Relaxed structures: I41/a CaWO4(001) on Fd-3m Si(100)

1 cell of CaWO4(001) on 2 of Si(100), with [010] along [001]; the film is strained by +4.0% and +4.0% in the plane and −3.0% along its normal. The learned potential PET-MAD placed the film on the substrate, for up to three pairs of terminations. DFT then relaxed up to 6 Å on each side of the interface, with the rest of the substrate held and the rest of the film rigid, and the same atoms of each slab alone.

The interface (7 Ca, 4 H, 28 O, 34 Si and 7 W atoms), relaxed in r2SCAN+rVV10:
80
Lattice="3.8403 3.8403 0 -3.8403 3.8403 0 0 0 57.6" pbc="T T F"
H -1.918 5.5 7.169
H 1.923 5.5 7.169
H -1.926 3.691 8.319
H 1.915 3.691 8.319
Si -1.921 2.223 8.542
Si 1.92 2.223 8.542
Si -0.001 1.895 9.834
Si -0.001 5.736 9.834
Si 0 3.818 11.19
Si 0 7.658 11.19
Si -1.921 3.842 12.546
Si 1.92 3.842 12.546
Si -1.92 1.92 13.901
Si 1.92 1.92 13.901
Si 0 1.92 15.258
Si 0 5.76 15.258
Si 0 0 16.616
Si 0 3.84 16.616
Si -1.92 3.84 17.974
Si 1.92 3.84 17.974
Si -1.92 1.92 19.332
Si 1.92 1.92 19.332
Si 0 1.92 20.689
Si 0 5.76 20.689
Si 0 0 22.047
Si 0 3.84 22.047
Si -1.92 3.84 23.405
Si 1.92 3.84 23.405
Si -1.92 1.92 24.763
Si 1.92 1.92 24.763
Si -0.003 5.76 26.07
Si -0.001 1.919 26.18
Si 0.015 3.92 27.489
Si -0.01 7.598 27.494
Si -1.92 3.861 28.843
Si 1.91 3.773 28.898
Si -1.104 1.912 29.944
Si 1.275 1.867 30.174
O -1.52 2.072 31.661
O -0.327 6.736 32.164
W 1.147 6.315 32.972
Ca 1.394 2.444 33.06
O 0.909 4.737 33.846
O -2.117 3.947 33.868
O -0.283 1.95 34.691
O -0.853 6.717 34.793
Ca -0.588 4.342 35.677
W 3.27 4.37 35.739
O -2.921 4.06 36.694
O 1.77 4.704 36.668
O -0.135 2.744 37.458
O -1.021 5.979 37.458
W 1.342 2.438 38.438
Ca 1.344 6.28 38.437
O 1.649 3.917 39.415
O -2.795 4.797 39.416
O -0.874 2.878 40.185
O -0.271 5.837 40.188
W -0.578 4.358 41.165
Ca 3.264 4.359 41.165
O 0.9 4.057 42.146
O -2.057 4.665 42.143
O -1.021 2.138 42.916
O -0.135 6.584 42.916
Ca 1.344 2.44 43.895
W 1.342 6.279 43.896
O -2.192 3.917 44.873
O 1.045 4.797 44.874
O -0.246 1.99 45.671
O -0.904 6.726 45.671
W 3.261 4.359 46.638
Ca -0.577 4.358 46.68
O -2.92 4.063 47.585
O 1.763 4.656 47.587
O -0.245 2.73 48.455
O -0.91 5.986 48.459
W 1.34 2.432 49.333
Ca 1.339 6.279 49.268
O 1.536 3.877 50.316
O -2.698 4.82 50.307

The strained slab of I41/a CaWO4(001) alone (7 Ca, 28 O and 7 W atoms), relaxed in r2SCAN+rVV10:
42
Lattice="3.8403 3.8403 0 -3.8403 3.8403 0 0 0 32" pbc="T T F"
O -1.117 2.241 6.855
O -0.14 6.47 6.856
Ca 1.294 2.435 7.91
W 1.292 6.276 7.854
O -2.265 4.025 8.733
O 1.009 4.685 8.732
O -0.343 2.019 9.573
O -0.909 6.691 9.573
Ca -0.626 4.355 10.503
W 3.215 4.355 10.524
O -2.999 4.037 11.501
O 1.748 4.675 11.5
O -0.183 2.739 12.291
O -1.068 5.973 12.291
W 1.295 2.433 13.271
Ca 1.296 6.274 13.27
O 1.601 3.912 14.248
O -2.842 4.792 14.249
O -0.921 2.873 15.018
O -0.318 5.831 15.021
W -0.625 4.353 15.998
Ca 3.217 4.354 15.999
O 0.852 4.052 16.979
O -2.104 4.66 16.976
O -1.068 2.133 17.749
O -0.183 6.579 17.749
Ca 1.296 2.434 18.728
W 1.295 6.273 18.729
O -2.239 3.912 19.706
O 0.998 4.792 19.707
O -0.293 1.984 20.504
O -0.951 6.721 20.504
Ca -0.624 4.353 21.513
W 3.214 4.354 21.471
O -2.967 4.058 22.418
O 1.716 4.651 22.421
O -0.293 2.725 23.288
O -0.957 5.981 23.292
Ca 1.292 6.274 24.101
W 1.293 2.427 24.166
O 1.488 3.872 25.149
O -2.745 4.814 25.14
